Relaxed structures from a DFT study of Fe on Ga's site at the As core of the 90° Shockley partial in GaAs (F-43m)

They can include metastable forms and reference structures, such as a clean host or a free molecule. Learned potentials proposed many of the starting structures, and made any amorphous part.

The defect in the dipole's cell (As288FeGa287, charge +1, net moment 4 μB), relaxed in r2SCAN:
576
Lattice="19.6274 -19.6999 0.0151 21.968 19.6999 -0.0305 0 0 16.0337" pbc="T T T"
Ga 22.721 -15.988 0.008
As 22.622 -13.534 0.005
Ga 17.999 -12.706 0.008
As 10.983 -10.248 0.016
As 17.969 -10.246 0.006
As 24.878 -10.234 0.001
Ga 20.287 -9.43 0.005
As 20.322 -6.972 0.005
As 27.202 -6.989 0.003
Ga 22.639 -6.15 0.004
Ga 29.507 -6.194 0.022
Ga 8.599 -6.126 0.013
Ga 15.701 -6.141 0.001
As 36.218 -3.789 -0.008
As 8.507 -3.662 0.015
As 15.824 -3.683 -0.002
As 22.758 -3.692 0.001
As 29.562 -3.745 0.022
Ga 3.811 -2.872 0.009
Ga 18.185 -2.869 0.003
Ga 25.08 -2.863 -0.002
As 18.523 -0.424 0.002
Ga 1.109 0.422 0.008
As 35.446 2.837 0.004
As 21.148 2.873 -0.003
As 14.355 3.002 -0.004
Ga 23.487 3.704 -0.004
Ga 37.751 3.714 -0.019
Ga 16.646 3.755 -0.002
As 30.608 6.111 0.019
As 16.712 6.189 0.007
As 23.59 6.161 -0.002
Ga 19.01 6.994 -0.001
Ga 25.924 6.967 0.002
Ga 32.943 6.962 -0.004
As 12.133 9.415 -0.007
As 19.026 9.44 0.004
As 25.953 9.432 -0.003
Ga 14.429 10.216 0.03
Ga 21.325 10.265 -0.006
Ga 28.278 10.254 0.007
As 21.282 12.721 -0.011
As 28.249 12.723 -0.009
Ga 16.684 13.471 -0.008
Ga 23.586 13.54 -0.015
As 23.474 15.999 -0.025
Ga 18.841 16.801 -0.022
As 3.462 -0.417 0.06
Ga 7.895 0.425 0.068
Ga 30.622 3.623 0.096
As 14.398 12.653 0.075
Ga 31.865 -2.964 0.217
Ga 13.898 0.619 0.247
As 32.356 -0.572 0.756
Ga 11.624 0.619 1.331
As 34.694 -0.609 1.722
Ga 12.175 -6.061 1.946
As 12.234 -3.573 1.861
Ga 24.332 0.42 1.934
As 10.967 2.936 1.904
As 16.981 -16.814 2.005
Ga 19.282 -15.982 2.011
As 19.168 -13.53 2.009
As 26.043 -13.5 1.99
Ga 14.479 -12.728 2.012
Ga 21.47 -12.71 2.007
As 21.436 -10.258 2.006
As 28.306 -10.254 1.994
As 14.473 -10.249 2.007
Ga 30.616 -9.498 2.006
Ga 9.818 -9.397 2.026
Ga 16.804 -9.427 2.013
Ga 23.737 -9.432 2.008
As 30.603 -7.074 2.014
As 16.841 -6.959 2.018
As 23.763 -6.984 2.007
As 9.828 -6.902 2.014
Ga 19.177 -6.15 2.012
Ga 26.068 -6.178 2.003
As 5.023 -3.675 2.022
As 19.302 -3.69 2.018
As 26.153 -3.731 1.999
Ga 35.082 -3.022 2.007
Ga 21.642 -2.858 2.004
Ga 28.447 -2.926 2.015
Ga 14.671 -2.821 1.982
As 28.884 -0.522 1.955
As 21.969 -0.41 1.984
Ga 17.486 0.429 2.024
Ga 39.27 0.433 1.966
As 4.236 2.876 1.998
As 17.718 2.879 2.005
As 24.65 2.868 1.987
Ga 34.141 3.611 2.002
Ga 20.03 3.704 2.002
Ga 27.036 3.653 1.996
Ga 6.488 3.765 1.962
Ga 13.214 3.825 1.978
As 27.099 6.129 1.999
As 34.122 6.103 1.988
As 13.27 6.241 2.006
As 20.133 6.157 2.003
Ga 29.448 6.935 2.035
Ga 8.702 7.018 1.951
Ga 15.578 6.989 2.012
Ga 22.445 6.986 2.002
As 15.581 9.423 2.028
As 22.476 9.445 2
As 29.466 9.427 2.011
Ga 17.873 10.244 2.008
Ga 24.792 10.265 1.999
As 17.83 12.691 2.006
As 24.762 12.729 1.993
Ga 20.116 13.526 1.995
Ga 27.08 13.56 1.998
As 20.002 15.98 1.981
Ga 22.283 16.815 1.977
As 21.968 19.273 1.976
Ga 32.882 -6.273 2.117
Ga 7.343 -2.808 2.059
As 15.18 -0.402 2.065
Ga 4.636 0.431 2.056
As 31.779 2.762 2.095
As 32.827 -3.845 2.249
As 7.025 -0.351 2.198
Fe 31.057 0.452 2.559
As 11.759 -0.367 3.668
Ga 11.169 -2.767 3.917
As 38.067 -0.425 3.907
Ga 27.689 0.366 3.882
Ga 35.664 0.414 3.85
Ga 9.858 3.813 3.935
As 9.846 6.239 3.949
As 20.437 -16.822 4.013
Ga 22.724 -15.985 4.015
As 15.677 -13.54 4.011
As 22.615 -13.539 4.012
Ga 17.995 -12.716 4.012
Ga 24.905 -12.715 4.008
As 10.983 -10.261 4.024
As 17.97 -10.257 4.012
As 24.863 -10.272 4.01
Ga 27.159 -9.472 4.002
Ga 13.304 -9.39 4.004
Ga 20.287 -9.438 4.011
As 20.325 -6.981 4.011
As 27.157 -7.043 4.009
As 13.323 -6.899 3.984
Ga 29.465 -6.321 4.018
Ga 22.639 -6.152 4.009
Ga 15.679 -6.113 4.019
Ga 8.671 -6.019 4.024
As 29.445 -3.914 4.007
As 36.228 -3.762 4.025
As 22.756 -3.698 4.006
As 15.773 -3.643 4.03
As 8.692 -3.506 4.027
Ga 3.786 -2.884 4.015
Ga 18.156 -2.851 4.017
Ga 25.073 -2.875 3.999
As 3.451 -0.427 4.014
As 25.361 -0.427 3.967
Ga 1.125 0.426 3.991
Ga 20.867 0.424 4.015
As 28.181 2.803 4.013
As 14.293 2.884 3.965
As 21.159 2.873 4.002
As 35.413 2.863 3.98
As 7.574 2.994 3.987
Ga 16.592 3.697 4.005
Ga 23.5 3.699 3.992
Ga 37.746 3.699 3.973
As 16.686 6.147 4.015
As 23.603 6.162 3.999
Ga 32.944 6.943 4
Ga 12.139 7.025 4.008
Ga 18.989 6.966 4.006
Ga 25.938 6.978 3.998
As 12.129 9.448 4.013
As 19.014 9.418 4.007
As 25.974 9.451 3.998
Ga 14.438 10.205 4.038
Ga 21.314 10.251 4.004
Ga 28.304 10.291 4.006
As 21.273 12.708 3.998
As 28.306 12.779 3.996
Ga 16.684 13.489 4.017
Ga 23.575 13.529 3.994
As 23.456 15.986 3.983
Ga 18.842 16.824 3.976
As 18.507 -0.406 4.066
Ga 14.061 0.421 4.059
Ga 30.617 3.582 4.087
As 30.607 6.084 4.062
As 14.417 12.632 4.075
Ga 31.642 -3.001 4.262
Ga 8.052 0.61 4.262
As 31.113 -0.609 4.772
Ga 10.32 0.612 5.349
As 28.828 -0.632 5.799
As 34.77 -0.479 5.916
Ga 39.242 0.421 5.918
As 10.945 2.93 5.916
As 16.959 -16.823 6.01
Ga 19.267 -15.993 6.016
As 19.159 -13.538 6.019
As 26.043 -13.5 6.025
Ga 14.504 -12.706 6.014
Ga 21.464 -12.719 6.019
As 21.428 -10.265 6.018
As 28.308 -10.256 6.006
As 14.483 -10.235 6.005
Ga 30.611 -9.478 6.034
Ga 9.818 -9.403 6.027
Ga 16.813 -9.424 6.014
Ga 23.729 -9.442 6.012
As 30.603 -7.053 6.042
As 16.851 -6.963 6.01
As 23.75 -6.995 6.016
As 9.827 -6.908 6.026
Ga 19.184 -6.151 6.013
Ga 26.055 -6.203 6.014
Ga 12.172 -6.062 6.008
As 26.115 -3.762 6.017
As 5.001 -3.701 6.011
As 19.309 -3.694 6.01
As 12.225 -3.569 6.004
Ga 28.413 -3.029 5.998
Ga 21.648 -2.864 6.01
Ga 35.07 -2.94 6.014
Ga 7.312 -2.831 6.012
As 21.978 -0.417 6.013
Ga 4.481 0.434 6.038
Ga 24.31 0.432 5.988
As 4.232 2.886 6.006
As 17.701 2.87 6.012
As 24.633 2.877 6.003
Ga 13.237 3.73 5.975
Ga 20.024 3.692 6.004
Ga 27.003 3.679 5.985
Ga 34.232 3.679 6.029
Ga 6.497 3.765 6.018
As 20.129 6.15 6.009
As 27.087 6.146 6.008
As 34.154 6.147 6.004
As 13.259 6.172 5.996
Ga 8.707 7.011 5.97
Ga 15.56 6.969 6.019
Ga 22.444 6.975 6.002
Ga 29.431 6.958 6.036
As 15.575 9.408 6.039
As 22.473 9.434 6.005
As 29.46 9.441 6.017
Ga 17.871 10.226 6.011
Ga 24.79 10.251 6.002
As 17.838 12.671 6.008
As 24.754 12.714 5.996
Ga 20.116 13.531 5.999
Ga 27.07 13.539 5.994
As 20.002 15.989 5.983
Ga 22.285 16.823 5.985
As 21.975 19.284 5.958
Ga 32.898 -6.283 6.093
Ga 14.636 -2.792 6.057
As 6.777 -0.41 6.096
Ga 17.333 0.428 6.068
As 31.914 2.806 6.144
As 32.859 -3.855 6.17
As 14.933 -0.34 6.196
Ga 32.524 0.405 6.461
As 10.189 -0.396 7.672
Ga 10.825 -2.793 7.918
As 25.487 -0.422 7.946
Ga 27.886 0.401 7.898
Ga 35.924 0.386 7.87
Ga 9.872 3.781 7.933
As 20.433 -16.823 8.021
Ga 22.721 -15.988 8.025
As 15.678 -13.532 8.023
As 22.622 -13.535 8.022
Ga 17.996 -12.709 8.025
Ga 24.903 -12.674 8.017
As 10.98 -10.258 8.035
As 17.967 -10.248 8.023
As 24.878 -10.234 8.018
Ga 13.311 -9.422 8.013
Ga 20.285 -9.432 8.022
Ga 27.182 -9.433 8.01
As 20.32 -6.973 8.023
As 27.201 -6.989 8.02
As 13.351 -6.945 7.991
Ga 22.638 -6.151 8.021
Ga 29.507 -6.199 8.04
Ga 8.598 -6.127 8.03
Ga 15.699 -6.144 8.018
As 36.224 -3.794 8.002
As 8.506 -3.663 8.032
As 15.823 -3.685 8.016
As 22.755 -3.692 8.021
As 29.561 -3.747 8.036
Ga 3.811 -2.872 8.025
Ga 18.184 -2.87 8.02
Ga 25.077 -2.864 8.014
As 18.524 -0.424 8.018
As 38.227 -0.438 7.959
Ga 1.109 0.422 8.022
Ga 20.854 0.425 8.001
As 28.188 2.843 7.982
As 35.446 2.823 8.014
As 7.625 2.891 8
As 21.15 2.872 8.012
As 14.356 3.001 8.013
Ga 23.488 3.704 8.006
Ga 37.753 3.709 8
Ga 16.647 3.756 8.014
As 30.603 6.096 8.041
As 9.84 6.21 7.968
As 16.712 6.189 8.023
As 23.59 6.16 8.012
Ga 32.939 6.948 8.01
Ga 12.14 6.986 7.998
Ga 19.01 6.994 8.014
Ga 25.924 6.966 8.013
As 12.134 9.413 8.008
As 19.026 9.44 8.019
As 25.952 9.431 8.012
Ga 14.432 10.21 8.045
Ga 21.325 10.264 8.009
Ga 28.278 10.251 8.021
As 21.282 12.72 8.004
As 28.249 12.721 8.007
Ga 16.687 13.467 8.007
Ga 23.585 13.54 8.001
As 23.473 15.998 7.99
Ga 18.845 16.798 7.993
As 3.462 -0.417 8.076
Ga 7.895 0.424 8.084
Ga 30.594 3.606 8.088
As 14.403 12.646 8.086
Ga 31.874 -3.017 8.234
Ga 13.898 0.619 8.264
As 32.435 -0.63 8.753
Ga 11.625 0.618 9.346
As 34.731 -0.62 9.758
As 12.233 -3.574 9.877
As 10.967 2.936 9.92
As 16.984 -16.816 10.022
Ga 19.285 -15.981 10.027
As 19.169 -13.53 10.026
As 26.044 -13.501 10.007
Ga 14.468 -12.749 10.029
Ga 21.472 -12.709 10.024
As 14.465 -10.264 10.024
As 21.438 -10.255 10.023
As 28.307 -10.256 10.01
Ga 30.617 -9.505 10.022
Ga 9.817 -9.4 10.042
Ga 16.798 -9.435 10.03
Ga 23.739 -9.429 10.025
As 30.606 -7.081 10.03
As 16.837 -6.966 10.035
As 23.767 -6.979 10.024
As 9.827 -6.905 10.03
Ga 19.174 -6.154 10.029
Ga 26.073 -6.172 10.021
Ga 12.174 -6.063 9.962
As 5.022 -3.675 10.038
As 19.299 -3.692 10.035
As 26.163 -3.717 10.018
Ga 35.105 -3.039 10.026
Ga 21.638 -2.859 10.022
Ga 28.471 -2.934 10.035
Ga 14.671 -2.822 9.999
As 28.783 -0.478 9.971
As 21.962 -0.411 10.004
Ga 17.487 0.429 10.04
Ga 24.321 0.425 9.953
Ga 39.276 0.432 9.979
As 4.237 2.876 10.014
As 17.719 2.879 10.021
As 24.641 2.87 10.005
Ga 34.153 3.565 10.02
Ga 20.031 3.704 10.018
Ga 27.021 3.662 10.013
Ga 6.488 3.764 9.978
Ga 13.215 3.825 9.994
As 27.093 6.133 10.016
As 34.101 6.069 10.007
As 13.271 6.24 10.023
As 20.133 6.157 10.019
Ga 8.702 7.016 9.968
Ga 15.579 6.988 10.029
Ga 22.445 6.985 10.017
As 15.582 9.422 10.045
As 22.475 9.444 10.016
As 29.464 9.425 10.027
Ga 17.874 10.242 10.025
Ga 24.792 10.263 10.015
As 17.832 12.689 10.023
As 24.762 12.727 10.009
Ga 20.118 13.524 10.011
Ga 27.079 13.56 10.013
As 20.005 15.978 9.998
Ga 22.285 16.813 9.993
As 21.972 19.272 9.992
Ga 32.891 -6.3 10.135
Ga 7.342 -2.808 10.075
As 15.181 -0.403 10.081
Ga 4.635 0.431 10.072
As 31.707 2.766 10.149
Ga 29.441 6.934 10.051
As 7.025 -0.352 10.214
As 32.852 -3.873 10.26
Ga 31.031 0.389 10.476
As 11.758 -0.367 11.683
Ga 11.169 -2.766 11.933
As 38.084 -0.429 11.925
Ga 27.65 0.396 11.932
Ga 35.694 0.413 11.893
As 20.439 -16.822 12.03
Ga 22.725 -15.985 12.032
As 15.676 -13.542 12.028
As 22.616 -13.538 12.029
Ga 17.996 -12.716 12.028
Ga 24.906 -12.714 12.025
As 10.981 -10.266 12.04
As 17.97 -10.257 12.029
As 24.864 -10.272 12.026
Ga 27.16 -9.473 12.018
Ga 13.302 -9.394 12.02
Ga 20.288 -9.438 12.028
As 20.325 -6.981 12.028
As 27.157 -7.043 12.025
As 13.322 -6.902 12
Ga 29.468 -6.332 12.033
Ga 22.639 -6.152 12.026
Ga 15.677 -6.115 12.036
Ga 8.671 -6.019 12.04
As 29.457 -3.92 12.025
As 22.756 -3.697 12.023
As 15.772 -3.645 12.047
As 8.692 -3.506 12.043
Ga 3.786 -2.885 12.032
Ga 18.154 -2.852 12.034
Ga 25.074 -2.876 12.02
As 3.452 -0.427 12.031
As 25.342 -0.423 11.993
Ga 1.126 0.426 12.008
Ga 20.863 0.425 12.035
As 28.155 2.822 12.043
As 14.293 2.884 11.982
As 21.158 2.874 12.021
As 35.419 2.856 12.007
As 7.574 2.994 12.004
Ga 16.593 3.697 12.022
Ga 23.498 3.701 12.014
Ga 37.753 3.699 11.989
Ga 9.858 3.812 11.952
As 16.686 6.148 12.032
As 9.846 6.238 11.966
As 23.601 6.163 12.017
Ga 32.941 6.937 12.021
Ga 12.14 7.023 12.024
Ga 18.99 6.966 12.024
Ga 25.935 6.978 12.02
As 12.13 9.445 12.03
As 19.014 9.417 12.025
As 25.973 9.451 12.016
Ga 21.314 10.25 12.021
Ga 28.302 10.293 12.022
As 21.273 12.707 12.016
As 28.305 12.78 12.011
Ga 16.689 13.484 12.036
Ga 23.576 13.528 12.01
As 23.456 15.985 12.001
Ga 18.85 16.818 11.995
As 36.236 -3.768 12.051
As 18.505 -0.406 12.083
Ga 14.061 0.421 12.075
As 30.598 6.093 12.084
Ga 14.441 10.199 12.058
As 14.422 12.626 12.1
Ga 30.58 3.603 12.152
Ga 31.667 -3.042 12.265
Ga 8.052 0.609 12.278
As 31.151 -0.639 12.791
Ga 10.319 0.612 13.365
As 28.852 -0.625 13.795
As 34.777 -0.478 13.936
Ga 39.247 0.422 13.941
As 10.945 2.93 13.933
As 16.961 -16.822 14.029
Ga 19.269 -15.992 14.032
As 19.16 -13.537 14.036
As 26.043 -13.499 14.042
Ga 14.505 -12.704 14.033
Ga 21.465 -12.718 14.035
As 21.43 -10.264 14.035
As 28.309 -10.256 14.023
As 14.484 -10.234 14.021
Ga 9.818 -9.4 14.043
Ga 16.813 -9.424 14.031
Ga 23.731 -9.44 14.029
As 16.851 -6.962 14.026
As 23.754 -6.992 14.032
As 9.827 -6.906 14.041
Ga 19.184 -6.151 14.03
Ga 26.06 -6.2 14.032
Ga 12.172 -6.061 14.023
As 26.125 -3.756 14.032
As 5.001 -3.701 14.028
As 19.309 -3.694 14.027
As 12.224 -3.568 14.02
Ga 28.429 -3.029 14.015
Ga 21.647 -2.863 14.028
Ga 35.071 -2.939 14.035
Ga 7.312 -2.831 14.029
As 21.974 -0.416 14.033
Ga 24.304 0.434 14.02
As 4.232 2.886 14.023
As 17.701 2.87 14.03
As 24.629 2.879 14.027
Ga 13.237 3.73 13.992
Ga 20.024 3.693 14.023
Ga 26.997 3.68 14.034
Ga 6.498 3.765 14.035
As 27.085 6.148 14.031
As 34.155 6.149 14.024
As 13.259 6.172 14.014
As 20.129 6.15 14.027
Ga 8.707 7.011 13.986
Ga 15.56 6.969 14.038
Ga 22.444 6.975 14.022
As 22.473 9.435 14.023
As 29.458 9.449 14.033
Ga 17.872 10.225 14.03
Ga 24.79 10.252 14.02
As 17.839 12.67 14.029
As 24.754 12.715 14.014
Ga 20.117 13.53 14.018
Ga 27.07 13.539 14.011
As 20.004 15.988 14.006
Ga 22.286 16.823 14.004
As 21.978 19.284 13.976
Ga 30.612 -9.479 14.05
As 30.604 -7.054 14.059
Ga 32.898 -6.28 14.113
Ga 14.636 -2.792 14.073
As 6.777 -0.41 14.114
Ga 4.482 0.434 14.056
Ga 17.331 0.428 14.085
Ga 34.233 3.683 14.051
Ga 29.427 6.97 14.061
As 15.575 9.408 14.06
As 32.859 -3.85 14.2
As 14.932 -0.34 14.212
As 31.913 2.811 14.162
Ga 32.544 0.417 14.502
As 10.19 -0.395 15.69
Ga 10.826 -2.793 15.935
Ga 35.919 0.397 15.897
Ga 9.872 3.782 15.95
As 20.432 -16.822 16.039
As 15.682 -13.527 16.041
Ga 24.903 -12.674 16.034
Ga 13.314 -9.416 16.029
Ga 27.182 -9.432 16.026
As 13.353 -6.94 16.007
As 25.505 -0.425 15.958
As 38.222 -0.435 15.978
Ga 20.852 0.426 16.021
Ga 27.921 0.384 15.973
As 28.214 2.835 16.008
As 7.625 2.892 16.017
As 9.84 6.211 15.985
Ga 12.14 6.988 16.016
